Relaxed structures from a DFT study of Ru(EtCp)2 adsorbed on AlN(0001), with NH2 on three in four of the top Al atoms and NH3 on the rest

They can include metastable forms and reference structures, such as a clean host or a free molecule. Learned potentials proposed many of the starting structures, and made any amorphous part.

A slab (Al48C14H54N60Ru), relaxed in r2SCAN+rVV10 with the first 57 atoms held:
177
Lattice="10.7517 0 0 -5.3759 9.3113 0 0 0 36" pbc="T T F"
H 1.787 0.009 5
H -0.886 1.552 5
H 1.786 3.095 5
H 7.163 3.113 5
H 4.49 4.656 5
H 1.787 6.216 5
H 7.163 6.199 5
H -0.885 7.759 5
H 1.787 9.303 5
N 7.169 0.002 6.022
N 4.48 1.552 6.023
N 9.854 1.552 6.022
N 1.793 3.106 6.022
N 7.169 3.103 6.022
N -0.896 4.656 6.023
N 4.478 4.656 6.022
N -3.583 6.209 6.023
N 1.793 6.206 6.022
N -0.897 7.76 6.023
N 4.48 7.759 6.023
N -3.583 9.31 6.023
Al 3.621 0.063 6.587
Al 0.896 1.552 6.617
Al 6.199 1.552 6.587
Al 3.62 3.041 6.587
Al -1.755 3.167 6.587
Al 0.823 4.656 6.587
Al 6.272 4.656 6.617
Al -1.755 6.144 6.587
Al 3.62 6.271 6.587
Al 0.896 7.76 6.617
Al 6.199 7.759 6.587
Al 3.621 9.248 6.587
N 3.584 0 8.482
N 8.96 0 8.482
N 0.896 1.552 8.482
N 6.272 1.552 8.482
N -1.792 3.104 8.482
N 3.584 3.104 8.482
N 0.896 4.656 8.482
N 6.272 4.656 8.482
N -1.792 6.207 8.482
N 3.584 6.207 8.482
N -4.48 7.759 8.482
N 0.896 7.759 8.482
Al 1.792 0 9.07
Al 7.168 0 9.07
Al -0.896 1.552 9.07
Al 4.48 1.552 9.07
Al 1.792 3.104 9.07
Al 7.168 3.104 9.07
Al -0.896 4.656 9.07
Al 4.48 4.656 9.07
Al -3.584 6.207 9.07
Al 1.792 6.207 9.07
Al -0.896 7.759 9.07
Al 4.48 7.759 9.07
N 1.791 0.007 10.946
N 7.163 6.203 10.946
N -0.89 7.756 10.946
N -0.892 1.549 10.952
N 4.48 1.553 10.958
N 1.787 3.103 10.95
N 7.169 3.108 10.951
N -0.894 4.654 10.958
N 4.484 4.651 10.951
N 1.793 6.212 10.951
N 4.478 7.759 10.957
N 1.787 9.31 10.951
Al 8.953 0.003 11.566
Al 0.897 1.554 11.582
Al 6.278 1.556 11.567
Al 3.575 3.106 11.566
Al 8.96 3.097 11.566
Al 0.902 4.66 11.568
Al 6.272 4.654 11.582
Al -1.797 6.211 11.554
Al 3.585 6.199 11.564
Al -4.473 7.762 11.553
Al 0.897 7.759 11.582
Al -1.792 9.304 11.554
N -1.804 6.211 13.43
N 3.596 6.192 13.448
N -4.471 7.767 13.428
N -1.788 9.298 13.429
N 3.572 9.307 13.449
N 0.898 1.554 13.461
N 6.275 1.564 13.451
N -1.783 3.095 13.451
N 3.564 3.098 13.451
N 0.901 4.672 13.453
N 6.273 4.654 13.46
N 0.897 7.759 13.46
Al 4.474 1.544 13.972
Al -0.899 4.663 13.973
Al 4.487 7.756 13.968
Al 1.801 0.004 14.062
Al 7.154 0.005 14.089
Al 9.86 1.538 14.082
Al 1.77 3.111 14.091
Al 7.18 3.111 14.091
Al 4.487 4.632 14.076
Al 1.808 6.224 14.082
Al 7.16 6.213 14.065
Al -0.896 7.748 14.066
N 7.002 0.046 15.932
N 1.882 0.095 15.923
N 9.899 1.382 15.925
N 4.421 1.464 15.904
N 1.589 3.166 15.935
N 7.285 3.218 15.936
N 4.532 4.443 15.916
N -0.944 4.746 15.906
N 7.039 6.236 15.927
N 1.941 6.363 15.92
N -0.856 7.634 15.929
N 4.589 7.756 15.897
H 5.212 0.882 16.209
H 3.518 1.017 16.175
H -1.844 4.355 16.214
H -0.877 5.75 16.178
H 5.427 7.198 16.17
H -0.031 8.14 16.248
H 4.705 8.737 16.189
H 1.04 0.564 16.254
H 4.513 2.411 16.279
H -0.17 4.191 16.279
H 7.049 5.27 16.252
H 3.726 7.371 16.289
H 9.044 1.155 16.407
H -0.338 2.085 16.441
H 6.419 3.336 16.446
H 1.778 4.036 16.413
H 3.67 4.178 16.372
H 2.593 5.763 16.404
H -2.923 6.656 16.403
H -1.622 8.103 16.399
H -3.517 8.509 16.393
H 7.177 0.892 16.452
H 1.893 2.399 16.521
H 7.924 2.643 16.463
H 5.032 5.103 16.496
H 1.126 6.499 16.502
H 1.942 8.547 16.451
H 3.398 9.076 17.981
H 3.589 5.3 18.252
H -4.79 8.323 18.52
H 5.779 4.253 18.587
H 0.633 1.524 18.653
H 6.055 5.984 18.782
H 0.999 5.785 18.871
H 2.215 0.827 19.012
C 3.358 9.091 19.057
C 3.181 5.41 19.244
C 6.154 5.015 19.275
C 1.184 0.906 19.365
H 7.216 4.822 19.432
H 6.56 0.117 19.484
C -4.838 8.834 19.487
C 1.814 5.669 19.571
C 4.487 8.928 19.922
C 2.189 9.282 19.853
H -4.274 8.219 20.195
H 1.185 1.426 20.325
Ru 3.036 7.324 20.293
C 3.937 5.325 20.456
C 5.389 4.981 20.592
H 5.47 3.978 21.028
C 1.714 5.743 20.994
C 2.587 9.237 21.225
H 5.851 5.661 21.315
C 4 9.021 21.265
C 3.02 5.539 21.536
H 0.813 5.926 21.558
H 7.312 0.035 22.079
H 4.604 8.946 22.157
H 3.278 5.533 22.585

A slab (Al48C14H54N60Ru), relaxed in r2SCAN+rVV10 with the first 57 atoms held:
177
Lattice="10.7517 0 0 -5.3759 9.3113 0 0 0 36" pbc="T T F"
H 1.787 0.009 5
H -0.886 1.552 5
H 1.786 3.095 5
H 7.163 3.113 5
H 4.49 4.656 5
H 1.787 6.216 5
H 7.163 6.199 5
H -0.885 7.759 5
H 1.787 9.303 5
N 7.169 0.002 6.022
N 4.48 1.552 6.023
N 9.854 1.552 6.022
N 1.793 3.106 6.022
N 7.169 3.103 6.022
N -0.896 4.656 6.023
N 4.478 4.656 6.022
N -3.583 6.209 6.023
N 1.793 6.206 6.022
N -0.897 7.76 6.023
N 4.48 7.759 6.023
N -3.583 9.31 6.023
Al 3.621 0.063 6.587
Al 0.896 1.552 6.617
Al 6.199 1.552 6.587
Al 3.62 3.041 6.587
Al -1.755 3.167 6.587
Al 0.823 4.656 6.587
Al 6.272 4.656 6.617
Al -1.755 6.144 6.587
Al 3.62 6.271 6.587
Al 0.896 7.76 6.617
Al 6.199 7.759 6.587
Al 3.621 9.248 6.587
N 3.584 0 8.482
N 8.96 0 8.482
N 0.896 1.552 8.482
N 6.272 1.552 8.482
N -1.792 3.104 8.482
N 3.584 3.104 8.482
N 0.896 4.656 8.482
N 6.272 4.656 8.482
N -1.792 6.207 8.482
N 3.584 6.207 8.482
N -4.48 7.759 8.482
N 0.896 7.759 8.482
Al 1.792 0 9.07
Al 7.168 0 9.07
Al -0.896 1.552 9.07
Al 4.48 1.552 9.07
Al 1.792 3.104 9.07
Al 7.168 3.104 9.07
Al -0.896 4.656 9.07
Al 4.48 4.656 9.07
Al -3.584 6.207 9.07
Al 1.792 6.207 9.07
Al -0.896 7.759 9.07
Al 4.48 7.759 9.07
N 1.791 0.006 10.945
N 7.163 6.202 10.945
N -0.889 7.757 10.946
N -0.893 1.549 10.951
N 4.481 1.554 10.958
N 1.787 3.103 10.951
N 7.168 3.108 10.952
N -0.894 4.654 10.957
N 4.483 4.651 10.951
N 1.794 6.213 10.951
N 4.478 7.758 10.958
N 1.787 9.309 10.951
Al 8.953 0.003 11.566
Al 0.896 1.553 11.579
Al 6.278 1.555 11.568
Al 3.576 3.107 11.567
Al 8.96 3.097 11.566
Al 0.902 4.662 11.567
Al 6.271 4.655 11.582
Al -1.797 6.211 11.554
Al 3.585 6.198 11.566
Al -4.473 7.762 11.552
Al 0.898 7.759 11.584
Al -1.792 9.304 11.553
N -1.783 3.096 13.45
N -1.804 6.212 13.43
N -4.469 7.767 13.426
N -1.788 9.298 13.429
N 0.897 1.553 13.457
N 6.275 1.563 13.452
N 3.566 3.099 13.452
N 0.901 4.675 13.452
N 6.27 4.655 13.461
N 3.597 6.191 13.451
N 0.898 7.759 13.464
N 3.572 9.307 13.45
Al 4.474 1.544 13.972
Al -0.9 4.664 13.972
Al 4.49 7.756 13.965
Al 1.801 0.004 14.059
Al 7.155 0.005 14.094
Al 9.86 1.538 14.082
Al 1.768 3.11 14.08
Al 7.178 3.114 14.085
Al 4.486 4.631 14.086
Al 1.81 6.224 14.087
Al 7.16 6.213 14.065
Al -0.897 7.749 14.067
N 1.866 0.097 15.922
N 7.01 0.052 15.938
N 9.887 1.376 15.925
N 4.419 1.468 15.905
N 1.577 3.157 15.92
N 7.293 3.222 15.927
N 4.532 4.441 15.93
N -0.94 4.743 15.905
N 7.04 6.23 15.927
N 1.948 6.359 15.93
N -0.855 7.636 15.929
N 4.585 7.747 15.893
H 1.004 0.55 16.224
H 5.208 0.887 16.218
H 3.518 1.026 16.18
H -1.838 4.347 16.215
H 7.064 5.261 16.242
H -0.873 5.746 16.183
H 5.418 7.185 16.173
H 4.701 8.724 16.194
H 4.512 2.42 16.273
H -0.161 4.186 16.268
H 3.712 7.36 16.264
H -0.03 8.14 16.25
H 9.041 1.102 16.401
H 7.942 2.627 16.42
H 1.792 4.019 16.401
H 3.672 4.197 16.401
H 2.593 5.746 16.407
H -2.928 6.658 16.404
H -1.621 8.095 16.407
H -3.535 8.509 16.391
H 7.17 0.905 16.452
H -0.359 2.062 16.47
H 1.882 2.38 16.491
H 6.436 3.317 16.456
H 5.046 5.094 16.506
H 1.125 6.482 16.505
H 1.954 8.566 16.472
H 3.745 8.965 18.133
H 1.817 0.746 18.395
H 0.462 3.184 18.444
H 8.765 2.436 18.473
H 2.932 3.66 18.649
H 1.973 5.152 18.722
H 7.102 1.959 18.763
C 2.189 4.21 19.233
C 3.633 9.043 19.203
C 8.06 2.156 19.263
C 0.919 3.376 19.42
C 1.68 0.882 19.46
H 7.63 4.234 19.69
C 8.539 0.889 19.903
H 4.296 7.029 19.927
H 0.191 3.944 20.005
C 1.205 2.075 20.097
C 7.887 3.32 20.228
H 2.643 4.449 20.197
C 3.928 8.018 20.153
H -3.06 8.216 20.3
Ru -0.167 0.43 20.528
C -3.429 9.217 20.468
H -1.944 3.498 20.787
H 7.09 3.122 20.948
C 8.549 0.567 21.298
C 1.189 1.823 21.508
C 3.643 8.537 21.453
C 1.645 0.488 21.736
H 8.25 1.224 22.1
H 0.887 2.531 22.266
H 3.761 8.011 22.387
H 1.743 0.005 22.697

A slab (Al48C14H54N60Ru), relaxed in r2SCAN+rVV10 with the first 57 atoms held:
177
Lattice="10.7517 0 0 -5.3759 9.3113 0 0 0 36" pbc="T T F"
H 1.787 0.009 5
H -0.886 1.552 5
H 1.786 3.095 5
H 7.163 3.113 5
H 4.49 4.656 5
H 1.787 6.216 5
H 7.163 6.199 5
H -0.885 7.759 5
H 1.787 9.303 5
N 7.169 0.002 6.022
N 4.48 1.552 6.023
N 9.854 1.552 6.022
N 1.793 3.106 6.022
N 7.169 3.103 6.022
N -0.896 4.656 6.023
N 4.478 4.656 6.022
N -3.583 6.209 6.023
N 1.793 6.206 6.022
N -0.897 7.76 6.023
N 4.48 7.759 6.023
N -3.583 9.31 6.023
Al 3.621 0.063 6.587
Al 0.896 1.552 6.617
Al 6.199 1.552 6.587
Al 3.62 3.041 6.587
Al -1.755 3.167 6.587
Al 0.823 4.656 6.587
Al 6.272 4.656 6.617
Al -1.755 6.144 6.587
Al 3.62 6.271 6.587
Al 0.896 7.76 6.617
Al 6.199 7.759 6.587
Al 3.621 9.248 6.587
N 3.584 0 8.482
N 8.96 0 8.482
N 0.896 1.552 8.482
N 6.272 1.552 8.482
N -1.792 3.104 8.482
N 3.584 3.104 8.482
N 0.896 4.656 8.482
N 6.272 4.656 8.482
N -1.792 6.207 8.482
N 3.584 6.207 8.482
N -4.48 7.759 8.482
N 0.896 7.759 8.482
Al 1.792 0 9.07
Al 7.168 0 9.07
Al -0.896 1.552 9.07
Al 4.48 1.552 9.07
Al 1.792 3.104 9.07
Al 7.168 3.104 9.07
Al -0.896 4.656 9.07
Al 4.48 4.656 9.07
Al -3.584 6.207 9.07
Al 1.792 6.207 9.07
Al -0.896 7.759 9.07
Al 4.48 7.759 9.07
N 1.791 0.006 10.948
N -0.89 1.552 10.948
N 7.165 3.109 10.948
N 7.164 6.204 10.948
N -0.892 7.758 10.948
N 1.789 9.306 10.947
N 4.479 1.553 10.957
N 1.79 3.102 10.953
N -0.895 4.657 10.957
N 4.483 4.653 10.953
N 1.792 6.21 10.953
N 4.481 7.758 10.957
Al 8.957 0.005 11.556
Al 0.898 1.553 11.584
Al 6.278 1.552 11.557
Al 3.579 3.107 11.571
Al 8.957 3.099 11.558
Al 0.9 4.657 11.568
Al 6.271 4.656 11.584
Al -1.797 6.212 11.56
Al 3.584 6.201 11.567
Al -4.472 7.762 11.559
Al 0.895 7.758 11.581
Al -1.793 9.304 11.56
N 8.957 0.005 13.433
N 6.279 1.551 13.434
N 8.956 3.099 13.435
N -1.802 6.212 13.44
N -4.47 7.767 13.439
N -1.789 9.301 13.44
N 0.899 1.554 13.465
N 3.577 3.1 13.46
N 0.895 4.662 13.454
N 6.27 4.657 13.465
N 3.593 6.201 13.453
N 0.895 7.756 13.459
Al 4.487 1.543 13.977
Al -0.906 4.655 13.977
Al 4.484 7.767 13.97
Al 1.8 0.008 14.075
Al 7.167 0 14.071
Al 9.853 1.551 14.071
Al 1.78 3.108 14.093
Al 7.17 3.102 14.075
Al 4.484 4.644 14.091
Al 1.802 6.214 14.081
Al 7.158 6.21 14.075
Al -0.892 7.75 14.074
N 7.103 0.007 15.933
N 1.881 0.084 15.938
N 4.523 1.471 15.916
N 9.883 1.499 15.934
N 1.644 3.161 15.941
N 7.203 3.158 15.937
N 4.518 4.508 15.939
N -0.993 4.671 15.916
N 7.061 6.25 15.94
N 1.888 6.31 15.912
N -0.876 7.654 15.938
N 4.55 7.842 15.905
H 5.368 0.937 16.196
H 3.658 0.998 16.23
H -0.068 2.062 16.23
H 6.318 3.572 16.236
H -1.878 4.208 16.197
H -0.969 5.657 16.229
H 5.396 7.334 16.218
H 1.824 8.347 16.237
H 4.595 8.845 16.172
H 1.094 0.586 16.333
H 4.581 2.423 16.286
H -0.2 4.149 16.295
H 7.023 5.316 16.336
H 3.707 7.426 16.305
H -0.048 8.09 16.332
H 7.888 0.472 16.375
H 9.097 1.961 16.378
H 7.202 2.252 16.391
H 1.776 4.06 16.385
H 3.656 4.229 16.386
H 2.592 5.815 16.438
H -2.867 6.655 16.372
H -1.638 8.165 16.372
H -3.551 8.484 16.382
H 2.038 2.439 16.528
H 4.954 5.22 16.51
H 1.071 6.406 16.498
H 3.7 9.108 18.154
H 6.861 0.624 18.894
H 3 4.079 19.008
H 0.465 5.018 19.047
C 2.706 5.118 19.048
C 1.365 5.615 19.073
C 3.59 6.243 19.086
H 4.671 6.2 19.07
C 1.427 7.043 19.123
C 2.804 7.443 19.138
H 0.577 7.707 19.143
C 3.337 8.843 19.154
C 7.695 0.574 19.597
H 8.15 1.565 19.639
H 4.218 8.877 19.803
H 7.297 0.334 20.585
Ru 2.383 6.216 20.898
H 5.569 7.333 21.118
H -3.834 7.087 22.238
C 5.837 7.214 22.169
H 5.429 5.099 22.279
H 3.012 3.954 22.64
H 0.479 4.886 22.672
C 2.717 4.993 22.669
C 1.377 5.485 22.687
C 3.616 6.107 22.699
C 1.436 6.911 22.727
C 2.814 7.294 22.738
H 5.581 8.141 22.686
C 5.109 6.021 22.773
H 0.591 7.582 22.75
H 3.184 8.307 22.77
H 5.398 5.917 23.827

The free adsorbate (C14H18Ru), relaxed in r2SCAN+rVV10:
33
C14H18Ru
Ru -1.198 -0.028 0.277
C -1.343 -2.041 -0.543
C -0.246 -1.991 0.377
C 1.19 -2.299 0.087
C 1.563 -2.158 -1.384
C -0.789 -1.655 1.659
C -2.203 -1.501 1.531
C -2.546 -1.739 0.166
H -1.274 -2.266 -1.596
H 1.818 -1.643 0.697
H 1.407 -3.321 0.418
H 1.043 -2.897 -1.996
H 2.634 -2.303 -1.53
H 1.294 -1.169 -1.756
H -0.219 -1.543 2.569
H -2.89 -1.25 2.324
H -3.538 -1.7 -0.257
C -0.621 1.91 1.076
C 0.264 1.566 0.003
C 1.752 1.471 0.09
C 2.426 2.826 -0.139
C -0.536 1.449 -1.179
C -1.898 1.713 -0.837
C -1.95 1.999 0.561
H -0.324 2.075 2.101
H 2.03 1.082 1.074
H 2.116 0.75 -0.647
H 2.091 3.555 0.601
H 2.177 3.219 -1.126
H 3.512 2.743 -0.069
H -0.166 1.205 -2.164
H -2.738 1.7 -1.514
H -2.837 2.24 1.127
